Relaxed point defects in BaTa2O6 (P-31m)

Each is one defect in a periodic cell, named by the atoms that it adds and removes. Nearby atoms may have rearranged, and its site needn't be the most stable one. Unless it was free, the lattice is the bulk crystal's, which may come from another functional.

Lu in place of one Ba atom (Ba7LuO48Ta16, atomic moments summing to 0.8 μB), relaxed in HSE06:
72
Lattice="-5.3513 -9.2688 0 -10.7027 0 0 0 0 -11.3571" pbc="T T T"
Ba -8.109 -4.464 -11.348
Lu -10.335 -0.625 -10.858
O -9.291 -2.437 -9.836
O -13.952 -9.223 -9.706
O -11.632 -7.399 -9.689
O -8.869 -6.465 -9.661
O -14.328 -6.438 -9.666
O -6.004 -4.816 -9.66
O -11.051 -4.621 -9.712
O -3.824 -2.884 -9.69
O -6.52 -2.009 -9.712
O -1.082 -1.789 -9.707
O -3.305 -0.07 -9.668
O -6.054 -8.039 -9.642
Ta -7.838 -7.78 -8.649
Ta -13.292 -7.641 -8.58
Ta -5.386 -6.368 -8.649
Ta -10.536 -6.221 -8.558
Ta -5.388 -3.25 -8.551
Ta -2.781 -1.57 -8.585
Ta -10.713 -3.116 -8.508
Ta -7.99 -1.544 -8.509
O -12.368 -2.94 -7.564
O -7.312 -0.024 -7.564
O -9.533 -7.459 -7.478
O -12.195 -6.435 -7.461
O -4.816 -4.738 -7.475
O -10.001 -4.619 -7.465
O -7.044 -2.914 -7.464
O -4.373 -1.921 -7.459
O -14.84 -7.461 -7.43
O -9.618 -1.868 -7.428
O -2.168 -0.139 -7.431
O -6.794 -6.758 -7.301
Ba -10.596 -9.208 -5.693
Ba -5.465 -9.066 -5.674
Ba -7.918 -4.812 -5.669
Ba -2.764 -4.683 -5.693
O -11.842 -7.387 -3.957
O -3.724 -2.696 -3.959
O -14.011 -9.252 -3.891
O -8.553 -9.184 -3.929
O -6.487 -7.282 -3.911
O -9.162 -6.436 -3.932
O -3.806 -6.434 -3.924
O -11.355 -4.554 -3.882
O -5.888 -4.539 -3.932
O -1.02 -1.759 -3.893
O -6.42 -1.696 -3.881
O -9.072 -2.806 -3.757
Ta -13.464 -7.686 -2.808
Ta -10.772 -6.15 -2.845
Ta -10.736 -3.049 -2.751
Ta -5.331 -3.001 -2.848
Ta -8.035 -1.483 -2.751
Ta -2.648 -1.446 -2.809
Ta -8.057 -7.652 -2.735
Ta -5.385 -6.105 -2.737
O -12.884 -9.204 -1.651
O -7.446 -9.182 -1.685
O -9.715 -7.41 -1.707
O -4.365 -7.396 -1.684
O -12.376 -6.452 -1.713
O -7.051 -6.309 -1.69
O -10.219 -4.616 -1.673
O -4.775 -4.546 -1.705
O -6.932 -2.709 -1.671
O -1.627 -2.714 -1.655
O -4.262 -1.768 -1.715
O -9.696 -1.729 -1.511
Ba -13.299 -4.622 -0.005
Ba -5.395 -0.065 -0.005

Lu in place of one Ba atom (Ba7LuO48Ta16, charge -1), loosely relaxed in HSE06:
72
Lattice="-5.3513 -9.2688 0 -10.7027 0 0 0 0 -11.3571" pbc="T T T"
Ba -13.292 -4.621 -11.326
Ba -8.11 -4.458 -11.307
Ba -5.402 -0.073 -11.326
Lu -10.351 -0.597 -10.803
O -9.294 -2.432 -9.825
O -13.92 -9.229 -9.718
O -5.997 -8.139 -9.653
O -11.611 -7.411 -9.68
O -8.877 -6.458 -9.66
O -14.323 -6.446 -9.69
O -6.004 -4.807 -9.659
O -11.046 -4.62 -9.704
O -3.826 -2.906 -9.682
O -6.525 -2.015 -9.705
O -1.095 -1.82 -9.719
O -3.303 -0.078 -9.692
Ta -7.772 -7.73 -8.656
Ta -5.462 -6.401 -8.654
Ta -13.32 -7.621 -8.602
Ta -2.786 -1.537 -8.607
Ta -10.524 -6.237 -8.542
Ta -5.382 -3.268 -8.533
Ta -10.721 -3.118 -8.495
Ta -7.985 -1.538 -8.496
O -12.37 -2.94 -7.558
O -7.309 -0.023 -7.558
O -12.211 -6.422 -7.47
O -9.998 -4.609 -7.453
O -7.054 -2.912 -7.451
O -4.376 -1.902 -7.467
O -14.843 -7.484 -7.438
O -9.523 -7.412 -7.433
O -4.863 -4.724 -7.428
O -9.632 -1.844 -7.427
O -2.149 -0.148 -7.439
O -6.776 -6.791 -7.204
Ba -10.581 -9.201 -5.741
Ba -5.484 -9.039 -5.716
Ba -7.896 -4.853 -5.709
Ba -2.777 -4.689 -5.741
O -11.831 -7.384 -3.961
O -3.731 -2.703 -3.963
O -14.012 -9.241 -3.899
O -8.563 -9.182 -3.929
O -6.48 -7.292 -3.896
O -9.151 -6.43 -3.927
O -3.8 -6.421 -3.924
O -11.352 -4.554 -3.89
O -5.899 -4.543 -3.929
O -1.028 -1.756 -3.901
O -6.422 -1.696 -3.889
O -9.077 -2.797 -3.777
Ta -5.341 -3.001 -2.852
Ta -13.455 -7.679 -2.816
Ta -10.765 -6.142 -2.849
Ta -10.735 -3.042 -2.761
Ta -8.043 -1.479 -2.761
Ta -2.657 -1.451 -2.816
Ta -8.056 -7.654 -2.73
Ta -5.382 -6.104 -2.732
O -12.871 -9.2 -1.666
O -7.45 -9.19 -1.689
O -9.716 -7.41 -1.707
O -4.356 -7.394 -1.688
O -12.372 -6.441 -1.718
O -7.049 -6.311 -1.681
O -10.207 -4.608 -1.682
O -4.774 -4.543 -1.705
O -6.945 -2.714 -1.68
O -1.637 -2.724 -1.669
O -4.273 -1.764 -1.721
O -9.699 -1.725 -1.533

Bi in place of one Ba atom (Ba7BiO48Ta16, charge +3), loosely relaxed in r2SCAN:
72
Lattice="-5.3513 -9.2688 0 -10.7027 0 0 0 0 -11.3571" pbc="T T T"
Bi -0.012 0 -10.85
O -11.817 -7.428 -9.713
O -9.074 -6.504 -9.707
O -3.775 -6.518 -9.692
O -5.903 -4.681 -9.705
O -11.245 -4.599 -9.711
O -9.123 -2.762 -9.696
O -3.73 -2.768 -9.712
O -6.468 -1.849 -9.715
O -3.192 -0.001 -9.698
O -6.262 -7.717 -9.603
O -0.909 -1.558 -9.603
O -8.917 -0.005 -9.605
Ta -10.711 -6.182 -8.653
Ta -5.363 -3.101 -8.655
Ta -8.087 -7.752 -8.523
Ta -13.389 -7.663 -8.521
Ta -5.319 -6.159 -8.517
Ta -10.667 -3.121 -8.525
Ta -8.034 -1.605 -8.526
Ta -2.745 -1.516 -8.525
O -1.652 -2.835 -7.565
O -7.432 -0.002 -7.57
O -9.705 -7.461 -7.476
O -12.334 -6.41 -7.48
O -6.997 -6.447 -7.548
O -10.114 -4.661 -7.473
O -4.76 -4.612 -7.473
O -6.981 -2.858 -7.477
O -4.358 -1.808 -7.482
O -9.602 -1.926 -7.356
O -4.249 -7.349 -7.347
O -2.249 -0.004 -7.348
Ba -2.7 -4.655 -5.66
Ba -8.053 -4.612 -5.659
Ba -5.319 0.001 -5.659
Ba -0.019 -0.005 -5.647
O -9.092 -6.492 -3.95
O -5.902 -4.641 -3.95
O -13.954 -9.263 -3.915
O -11.785 -7.445 -3.932
O -6.419 -7.423 -3.912
O -3.738 -6.46 -3.879
O -11.267 -4.622 -3.935
O -9.106 -2.783 -3.894
O -3.727 -2.789 -3.931
O -6.435 -1.823 -3.938
O -1.07 -1.837 -3.917
O -3.231 -0.002 -3.88
Ta -13.391 -7.741 -2.777
Ta -8.028 -7.718 -2.777
Ta -10.709 -6.174 -2.847
Ta -5.362 -6.175 -2.781
Ta -10.715 -3.079 -2.778
Ta -5.367 -3.081 -2.849
Ta -2.664 -1.551 -2.77
Ta -8.046 -1.534 -2.78
O -9.636 -7.401 -1.689
O -12.305 -6.487 -1.699
O -6.984 -6.447 -1.675
O -10.166 -4.64 -1.7
O -4.84 -4.621 -1.692
O -6.967 -2.784 -1.699
O -1.628 -2.809 -1.663
O -4.299 -1.849 -1.702
O -7.471 0.001 -1.668
O -7.455 -9.265 -1.64
O -4.308 -7.438 -1.639
O -9.658 -1.827 -1.63
Ba -10.666 -9.267 -0.034
Ba -2.714 -4.688 -0.034
Ba -8.063 -4.581 -0.032

Bi in place of one Ba atom (Ba7BiO48Ta16, charge -1, atomic moments summing to 1.5 μB), loosely relaxed in r2SCAN:
72
Lattice="-5.3513 -9.2688 0 -10.7027 0 0 0 0 -11.3571" pbc="T T T"
Bi -5.356 -9.254 -11.354
O -6.331 -7.57 -9.584
O -11.749 -7.471 -9.615
O -9.056 -6.495 -9.628
O -14.389 -6.424 -9.583
O -11.263 -4.669 -9.623
O -5.93 -4.673 -9.62
O -9.074 -2.858 -9.606
O -3.752 -2.833 -9.623
O -11.776 -1.864 -9.603
O -6.421 -1.842 -9.624
O -8.654 -0.002 -9.581
O -3.289 -0.036 -9.598
Ta -8.007 -7.768 -8.522
Ta -13.368 -7.745 -8.497
Ta -10.684 -6.207 -8.484
Ta -5.338 -6.211 -8.514
Ta -10.712 -3.111 -8.515
Ta -5.37 -3.115 -8.483
Ta -8.047 -1.554 -8.519
Ta -2.682 -1.585 -8.505
O -9.625 -7.464 -7.384
O -14.974 -7.438 -7.364
O -12.285 -6.499 -7.362
O -6.971 -6.485 -7.4
O -10.137 -4.664 -7.38
O -4.806 -4.656 -7.375
O -12.329 -2.841 -7.364
O -6.983 -2.826 -7.385
O -9.655 -1.855 -7.382
O -4.309 -1.878 -7.368
O -7.449 -0.025 -7.373
O -2.125 -0.038 -7.377
Ba -13.375 -4.639 -5.68
Ba -8.026 -4.636 -5.681
Ba -10.7 -0.002 -5.68
Ba -5.348 -0.002 -5.68
O -8.598 -9.25 -3.99
O -13.928 -9.239 -3.982
O -11.745 -7.395 -3.997
O -6.398 -7.419 -3.982
O -9.07 -6.449 -3.98
O -3.723 -6.437 -4.002
O -11.243 -4.615 -3.986
O -5.91 -4.609 -3.986
O -9.077 -2.79 -3.961
O -3.76 -2.775 -4.001
O -6.423 -1.811 -3.979
O -1.069 -1.831 -3.99
Ta -13.37 -7.691 -2.859
Ta -10.683 -6.158 -2.881
Ta -5.34 -6.163 -2.852
Ta -5.362 -3.068 -2.881
Ta -2.679 -1.529 -2.862
Ta -8.007 -7.719 -2.845
Ta -10.708 -3.062 -2.842
Ta -8.04 -1.508 -2.836
O -12.758 -9.238 -1.765
O -14.978 -7.41 -1.761
O -6.978 -6.415 -1.76
O -1.66 -2.851 -1.777
O -9.709 -1.715 -1.77
O -2.052 0 -1.777
O -9.632 -7.432 -1.741
O -12.301 -6.441 -1.742
O -10.12 -4.605 -1.74
O -4.786 -4.607 -1.743
O -6.988 -2.781 -1.734
O -4.299 -1.805 -1.747
Ba -13.377 -4.638 -0.003
Ba -8.025 -4.635 -0.004
Ba -5.347 -0.003 -0.004

Bi in place of one Ba atom (Ba7BiO48Ta16, charge -3), loosely relaxed in r2SCAN:
72
Lattice="-5.3513 -9.2688 0 -10.7027 0 0 0 0 -11.3571" pbc="T T T"
Ba -2.634 -4.466 -11.336
O -8.961 -0.015 -9.885
O -6.334 -7.524 -9.754
O -9.066 -6.532 -9.662
O -14.359 -6.395 -9.734
O -11.237 -4.712 -9.666
O -5.931 -4.602 -9.696
O -9.079 -2.85 -9.701
O -3.784 -2.739 -9.653
O -11.781 -1.901 -9.703
O -11.693 -7.587 -9.632
O -6.394 -1.722 -9.626
O -3.183 -0.025 -9.647
Ta -5.246 -6.202 -8.696
Ta -13.355 -7.93 -8.639
Ta -7.977 -7.732 -8.557
Ta -10.63 -3.101 -8.607
Ta -8.038 -1.359 -8.618
Ta -10.729 -6.228 -8.481
Ta -5.42 -3.087 -8.482
Ta -2.665 -1.585 -8.504
O -15.01 -7.505 -7.554
O -6.916 -6.464 -7.514
O -4.747 -4.663 -7.482
O -9.697 -1.77 -7.498
O -9.586 -7.46 -7.398
O -12.291 -6.506 -7.427
O -10.099 -4.652 -7.431
O -12.314 -2.857 -7.449
O -6.996 -2.83 -7.437
O -4.291 -1.859 -7.37
O -2.079 -0.021 -7.412
O -7.536 -0.01 -7.208
Ba -15.926 -9.189 -5.694
Ba -10.751 -9.226 -5.653
Ba -13.374 -4.689 -5.736
Ba -7.988 -4.63 -5.694
O -3.783 -6.531 -4.181
O -11.265 -4.567 -3.97
O -3.754 -2.792 -4
O -1.061 -1.792 -3.972
O -8.642 -9.232 -3.927
O -6.388 -7.503 -3.892
O -11.772 -7.383 -3.945
O -9.079 -6.409 -3.937
O -5.943 -4.64 -3.934
O -6.398 -1.77 -3.887
O -13.984 -9.247 -3.843
O -9.052 -2.756 -3.836
Ta -10.753 -6.179 -2.881
Ta -5.379 -3.152 -2.88
Ta -2.707 -1.51 -2.878
Ta -7.993 -7.651 -2.773
Ta -5.192 -6.279 -2.763
Ta -10.696 -3.049 -2.829
Ta -13.541 -7.591 -2.746
Ta -7.976 -1.43 -2.696
O -7.516 -9.25 -1.686
O -9.696 -7.379 -1.706
O -7.003 -6.431 -1.684
O -12.417 -6.333 -1.738
O -4.687 -4.68 -1.742
O -10.188 -4.576 -1.709
O -6.955 -2.831 -1.68
O -1.603 -2.726 -1.722
O -4.258 -1.905 -1.717
O -12.724 -9.231 -1.642
O -9.696 -1.678 -1.617
O -15.204 -7.799 -1.537
Bi -10.643 -0.059 -0.067
Ba -8.086 -4.681 -0.004
Ba -5.197 -0.047 -0.026

Bi in place of one Ba atom (Ba7BiO48Ta16, charge -2, atomic moments summing to 0.8 μB), loosely relaxed in r2SCAN:
72
Lattice="-5.3513 -9.2688 0 -10.7027 0 0 0 0 -11.3571" pbc="T T T"
O -6.408 -7.503 -9.709
O -9.098 -6.439 -9.672
O -3.365 -0.047 -9.669
O -11.765 -7.42 -9.63
O -14.403 -6.454 -9.607
O -5.943 -4.692 -9.645
O -11.294 -4.635 -9.606
O -3.77 -2.884 -9.638
O -9.111 -2.816 -9.612
O -6.433 -1.899 -9.629
O -1.121 -1.905 -9.634
O -8.534 -0.021 -9.643
Ta -8.042 -7.761 -8.643
Ta -5.367 -6.251 -8.563
Ta -2.715 -1.587 -8.565
Ta -13.376 -7.75 -8.498
Ta -10.708 -6.178 -8.495
Ta -5.383 -3.155 -8.497
Ta -10.737 -3.085 -8.494
Ta -8.044 -1.562 -8.494
O -2.155 -0.023 -7.485
O -15.026 -7.526 -7.432
O -9.63 -7.444 -7.439
O -12.322 -6.483 -7.372
O -6.986 -6.54 -7.449
O -4.832 -4.712 -7.397
O -10.15 -4.635 -7.373
O -7.009 -2.862 -7.39
O -1.644 -2.788 -7.36
O -4.322 -1.905 -7.395
O -9.677 -1.797 -7.395
O -7.416 -0.026 -7.394
Ba -10.586 -9.242 -5.668
Ba -5.543 -9.245 -5.638
Ba -8.008 -4.736 -5.625
Ba -2.713 -4.552 -5.622
O -8.338 -9.234 -4.245
O -14.014 -9.229 -3.979
O -11.762 -7.435 -3.994
O -9.083 -6.495 -3.966
O -3.728 -6.379 -3.979
O -5.917 -4.535 -3.953
O -3.759 -2.699 -3.987
O -6.425 -1.73 -3.991
O -6.353 -7.368 -3.946
O -11.297 -4.661 -3.937
O -9.076 -2.846 -3.867
O -11.72 -1.855 -3.95
Ta -13.412 -7.653 -2.885
Ta -10.633 -6.225 -2.871
Ta -5.288 -2.994 -2.874
Ta -8.032 -1.509 -2.902
Ta -7.99 -7.884 -2.789
Ta -5.41 -6.109 -2.795
Ta -10.8 -3.116 -2.797
Ta -2.655 -1.323 -2.797
O -4.289 -1.646 -1.753
O -6.896 -9.254 -1.71
O -12.927 -9.234 -1.741
O -9.634 -7.568 -1.747
O -4.247 -7.259 -1.711
O -12.267 -6.535 -1.712
O -6.979 -6.369 -1.716
O -10.127 -4.685 -1.711
O -4.781 -4.497 -1.712
O -1.644 -2.843 -1.704
O -6.946 -2.672 -1.72
O -9.696 -1.789 -1.671
Bi -10.551 -0.243 -0.279
Ba -13.355 -4.703 -0.056
Ba -7.997 -4.562 -0.063
Ba -5.553 -0.002 -0.039

Bi in place of one Ba atom (Ba7BiO48Ta16, atomic moments summing to 0.8 μB), loosely relaxed in r2SCAN:
72
Lattice="-5.3513 -9.2688 0 -10.7027 0 0 0 0 -11.3571" pbc="T T T"
Ba -10.773 -9.268 -11.331
Ba -7.998 -4.653 -11.332
Ba -13.344 -4.616 -11.332
O -6.363 -7.461 -9.703
O -9.063 -6.453 -9.653
O -3.712 -2.815 -9.654
O -11.712 -1.807 -9.701
O -3.282 -0.001 -9.66
O -11.723 -7.413 -9.621
O -14.372 -6.45 -9.637
O -11.222 -4.629 -9.649
O -5.874 -4.638 -9.649
O -9.021 -2.809 -9.641
O -6.365 -1.846 -9.614
O -8.487 0.001 -9.627
Ta -7.988 -7.73 -8.593
Ta -5.32 -6.207 -8.574
Ta -10.667 -3.063 -8.573
Ta -2.635 -1.541 -8.592
Ta -13.339 -7.729 -8.508
Ta -10.667 -6.165 -8.483
Ta -5.313 -3.105 -8.483
Ta -7.985 -1.538 -8.506
O -2.088 -0.001 -7.456
O -14.977 -7.458 -7.419
O -9.585 -7.417 -7.404
O -12.275 -6.468 -7.366
O -6.935 -6.487 -7.443
O -4.769 -4.669 -7.402
O -10.119 -4.603 -7.402
O -12.282 -2.783 -7.443
O -6.924 -2.806 -7.368
O -4.228 -1.863 -7.397
O -9.619 -1.818 -7.413
O -7.436 0.001 -7.362
Ba -8.016 -4.69 -5.713
Ba -2.67 -4.578 -5.714
Ba -5.339 -0.002 -5.724
Ba -0.033 0 -5.725
O -8.643 -9.268 -3.996
O -6.474 -7.392 -4.007
O -1.118 -1.87 -4.001
O -8.554 -0.002 -4.022
O -11.773 -7.445 -3.95
O -9.145 -6.434 -3.949
O -3.758 -6.431 -3.875
O -11.341 -4.628 -3.92
O -5.983 -4.638 -3.921
O -9.108 -2.837 -3.871
O -3.792 -2.827 -3.95
O -6.418 -1.821 -3.944
Ta -13.387 -7.737 -2.873
Ta -8.071 -7.732 -2.861
Ta -8.031 -1.533 -2.869
Ta -2.717 -1.534 -2.859
Ta -10.732 -6.174 -2.802
Ta -5.43 -6.181 -2.833
Ta -10.779 -3.09 -2.834
Ta -5.374 -3.096 -2.799
O -7.447 -9.267 -1.799
O -4.434 -7.639 -1.76
O -9.782 -1.636 -1.753
O -9.678 -7.454 -1.72
O -12.371 -6.496 -1.706
O -7.02 -6.475 -1.723
O -4.832 -4.661 -1.692
O -10.186 -4.612 -1.693
O -7.017 -2.779 -1.706
O -1.667 -2.794 -1.724
O -4.321 -1.82 -1.714
O -7.517 -0.001 -1.726
Bi -10.444 -0.005 -0.285

Bi in place of one Ba atom (Ba7BiO48Ta16, charge +2, atomic moments summing to 0.9 μB), relaxed in r2SCAN:
72
Lattice="-5.3513 -9.2688 0 -10.7027 0 0 0 0 -11.3571" pbc="T T T"
Bi -0.011 -0.001 -10.859
O -11.813 -7.433 -9.705
O -9.073 -6.499 -9.7
O -3.772 -6.513 -9.685
O -5.905 -4.676 -9.7
O -11.253 -4.598 -9.703
O -9.123 -2.759 -9.69
O -3.727 -2.769 -9.705
O -6.463 -1.839 -9.706
O -3.195 0 -9.689
O -6.267 -7.706 -9.598
O -0.916 -1.565 -9.6
O -8.905 -0.001 -9.601
Ta -10.713 -6.18 -8.643
Ta -5.363 -3.095 -8.644
Ta -13.389 -7.674 -8.517
Ta -8.08 -7.75 -8.519
Ta -5.321 -6.16 -8.515
Ta -10.672 -3.114 -8.521
Ta -8.038 -1.596 -8.521
Ta -2.734 -1.52 -8.52
O -9.703 -7.464 -7.474
O -12.333 -6.415 -7.472
O -6.999 -6.439 -7.536
O -10.111 -4.659 -7.473
O -4.756 -4.612 -7.472
O -6.982 -2.857 -7.475
O -1.652 -2.838 -7.546
O -4.352 -1.809 -7.474
O -7.431 -0.002 -7.548
O -9.604 -1.921 -7.351
O -4.252 -7.353 -7.346
O -2.236 -0.003 -7.346
Ba -2.7 -4.659 -5.646
Ba -8.055 -4.607 -5.646
Ba -5.321 0.001 -5.646
Ba -0.015 -0.005 -5.629
O -9.09 -6.492 -3.955
O -5.904 -4.645 -3.955
O -13.96 -9.265 -3.914
O -11.789 -7.44 -3.946
O -6.417 -7.432 -3.914
O -3.743 -6.469 -3.898
O -11.264 -4.619 -3.947
O -9.103 -2.787 -3.906
O -3.732 -2.783 -3.946
O -6.439 -1.826 -3.947
O -1.066 -1.83 -3.916
O -3.228 -0.002 -3.898
Ta -10.712 -6.175 -2.859
Ta -5.367 -3.082 -2.86
Ta -13.393 -7.736 -2.781
Ta -8.029 -7.724 -2.781
Ta -5.359 -6.181 -2.783
Ta -10.711 -3.079 -2.78
Ta -8.049 -1.537 -2.78
Ta -2.67 -1.548 -2.777
O -9.645 -7.408 -1.699
O -12.306 -6.483 -1.702
O -6.987 -6.447 -1.681
O -10.166 -4.643 -1.704
O -4.832 -4.62 -1.699
O -6.965 -2.789 -1.704
O -1.636 -2.82 -1.675
O -4.302 -1.852 -1.704
O -7.46 0.001 -1.677
O -7.475 -9.267 -1.642
O -4.301 -7.428 -1.642
O -9.655 -1.834 -1.637
Ba -10.659 -9.266 -0.044
Ba -2.717 -4.69 -0.045
Ba -8.066 -4.579 -0.044

Bi in place of one Ba atom (Ba15BiO96Ta32, charge +1), relaxed in r2SCAN:
144
Lattice="10.7027 9.2688 0 -10.7027 9.2688 0 0 9.2688 11.3571" pbc="T T T"
Bi -0.001 18.538 0.478
O 1.608 2.79 1.687
O -0.573 4.608 1.714
O -3.749 6.5 1.717
O 1.605 6.473 1.709
O -1.074 7.43 1.721
O 4.279 7.426 1.702
O -6.431 7.452 1.717
O -3.212 9.269 1.743
O 2.116 9.269 1.715
O 7.477 9.27 1.68
O -6.43 11.086 1.717
O -1.073 11.108 1.721
O 4.28 11.112 1.702
O -3.748 12.039 1.718
O 1.606 12.066 1.71
O 6.992 12.065 1.709
O -5.893 13.899 1.693
O -0.573 13.929 1.714
O 4.81 13.907 1.693
O -3.712 15.743 1.707
O 1.606 15.749 1.686
O -8.885 9.269 1.759
O 9.789 10.843 1.752
O -0.915 16.963 1.751
Ta 0.034 3.111 2.841
Ta -0.007 6.186 2.822
Ta 2.667 7.725 2.838
Ta 2.668 10.813 2.838
Ta 7.983 10.792 2.839
Ta -8.028 10.858 2.847
Ta -5.348 12.361 2.83
Ta -0.006 12.352 2.823
Ta 5.342 12.362 2.813
Ta -5.361 15.445 2.813
Ta 0.032 15.428 2.84
Ta 5.353 15.446 2.83
Ta 2.673 16.948 2.847
Ta -2.721 17.015 2.838
Ta -2.678 7.726 2.872
Ta -2.677 10.811 2.872
O 9.068 12.089 3.844
O -1.637 15.717 3.843
O 3.275 18.537 3.838
O 0.589 4.626 3.941
O 3.739 6.459 3.946
O 6.386 11.065 3.933
O -7.001 12.114 3.94
O 3.74 12.077 3.947
O -4.783 13.906 3.94
O 0.587 13.913 3.942
O 5.919 13.901 3.94
O 3.7 15.691 3.939
O -4.318 16.742 3.932
O -1.617 6.451 3.965
O -4.309 7.427 3.974
O 1.049 7.423 3.96
O -2.127 9.269 4.001
O 3.22 9.269 3.964
O -4.308 11.11 3.974
O 1.05 11.114 3.961
O -1.616 12.086 3.966
O 1.085 16.653 3.999
O -2.19 18.538 3.998
O 1.086 20.423 3.999
Ba -5.306 9.269 5.726
Ba 2.659 13.849 5.729
Ba -2.679 13.885 5.722
Ba 8.023 13.921 5.722
Ba -8.043 13.956 5.729
Ba -5.389 18.538 5.729
Ba -0.008 18.538 5.689
Ba 0.018 9.269 5.755
O 4.257 11.097 7.44
O -3.708 12.057 7.44
O 6.95 12.059 7.377
O -5.896 13.904 7.388
O -0.557 13.868 7.433
O 4.806 13.902 7.388
O -3.753 15.748 7.376
O 1.614 15.726 7.384
O 6.994 15.751 7.438
O -6.446 16.709 7.439
O -1.066 16.68 7.365
O 4.3 16.7 7.384
O -3.224 18.538 7.369
O 2.126 18.538 7.364
O -1.066 20.396 7.365
O 4.3 20.376 7.384
O 1.614 21.349 7.384
O -0.557 23.206 7.433
O -1.048 7.46 7.49
O -3.234 9.269 7.488
O 2.099 9.269 7.495
O -1.048 11.077 7.491
O 1.608 12.055 7.488
O -9.095 15.751 7.486
Ta -5.342 12.356 8.517
Ta 5.339 12.355 8.517
Ta -0.001 15.436 8.509
Ta -5.364 15.452 8.516
Ta 5.361 15.451 8.516
Ta -2.676 16.991 8.494
Ta 2.673 16.99 8.498
Ta -2.676 20.084 8.494
Ta 2.674 20.084 8.498
Ta -0.001 21.639 8.51
Ta -2.664 10.804 8.617
Ta 2.658 10.806 8.625
Ta -0.003 12.34 8.615
Ta -8.045 17 8.623
Ta 8.039 17.003 8.616
Ta -0.003 24.734 8.614
O -4.812 13.904 9.644
O 5.891 13.903 9.643
O 3.732 15.747 9.628
O -1.613 15.754 9.629
O -4.277 16.689 9.637
O 1.057 16.708 9.621
O -2.132 18.537 9.623
O 3.218 18.537 9.621
O -4.276 20.386 9.637
O 1.057 20.366 9.621
O -1.612 21.321 9.63
O 3.732 21.327 9.629
O -1.638 12.101 9.712
O 3.751 12.076 9.688
O 0.553 13.924 9.679
O -6.953 15.729 9.686
O 6.392 16.696 9.68
O -7.432 18.537 9.719
O 6.392 20.378 9.681
O 0.554 23.152 9.678
O -1.639 24.972 9.71
O 1.051 11.097 9.758
O -9.652 16.71 9.756
O 8.601 18.537 9.75
Ba 2.687 13.93 11.333
Ba -2.716 13.975 11.335
Ba -5.266 18.538 11.345
Ba -0.007 18.537 11.323
Ba 5.311 18.537 11.33
Ba -2.716 23.101 11.335
Ba 2.686 23.146 11.333

Bi in place of one Ba atom (Ba7BiO48Ta16, charge +3), loosely relaxed in HSE06:
72
Lattice="-5.3513 -9.2688 0 -10.7027 0 0 0 0 -11.3571" pbc="T T T"
Bi -0.013 0 -10.841
O -11.814 -7.421 -9.701
O -9.077 -6.504 -9.694
O -3.765 -6.502 -9.694
O -5.9 -4.674 -9.694
O -11.243 -4.603 -9.7
O -9.116 -2.769 -9.697
O -3.736 -2.763 -9.7
O -6.462 -1.847 -9.7
O -3.209 -0.001 -9.696
O -6.249 -7.736 -9.637
O -0.896 -1.535 -9.634
O -8.942 -0.003 -9.634
Ta -10.711 -6.181 -8.653
Ta -5.363 -3.097 -8.653
Ta -8.102 -7.762 -8.527
Ta -13.387 -7.644 -8.526
Ta -5.299 -6.146 -8.524
Ta -10.649 -3.131 -8.53
Ta -8.033 -1.624 -8.53
Ta -2.76 -1.508 -8.528
O -6.985 -6.462 -7.6
O -1.642 -2.822 -7.616
O -7.45 -0.001 -7.619
O -9.701 -7.468 -7.484
O -12.332 -6.416 -7.48
O -10.107 -4.658 -7.481
O -4.754 -4.615 -7.482
O -6.984 -2.858 -7.482
O -4.35 -1.81 -7.481
O -4.247 -7.347 -7.365
O -9.598 -1.931 -7.369
O -2.243 -0.005 -7.364
Ba -10.685 -9.267 -5.634
Ba -8.051 -4.613 -5.633
Ba -2.697 -4.65 -5.635
Ba -0.013 -0.004 -5.609
O -13.929 -9.264 -3.915
O -11.782 -7.439 -3.926
O -6.436 -7.4 -3.917
O -9.091 -6.484 -3.931
O -11.265 -4.623 -3.925
O -5.91 -4.64 -3.931
O -9.108 -2.781 -3.872
O -3.737 -2.789 -3.926
O -1.082 -1.855 -3.917
O -6.435 -1.827 -3.925
O -3.739 -6.461 -3.842
O -3.238 -0.001 -3.839
Ta -13.371 -7.746 -2.78
Ta -8.029 -7.7 -2.774
Ta -10.714 -6.172 -2.83
Ta -5.379 -6.169 -2.777
Ta -10.721 -3.084 -2.778
Ta -5.369 -3.079 -2.831
Ta -2.674 -1.574 -2.776
Ta -8.041 -1.532 -2.777
O -7.433 -9.267 -1.65
O -4.321 -7.464 -1.651
O -9.633 -7.399 -1.689
O -12.304 -6.498 -1.691
O -6.979 -6.458 -1.662
O -10.175 -4.632 -1.696
O -4.843 -4.627 -1.691
O -6.972 -2.779 -1.696
O -1.631 -2.811 -1.666
O -4.291 -1.863 -1.691
O -7.473 0 -1.667
O -9.671 -1.807 -1.635
Ba -10.667 -9.265 -0.054
Ba -2.712 -4.681 -0.054
Ba -8.063 -4.588 -0.051
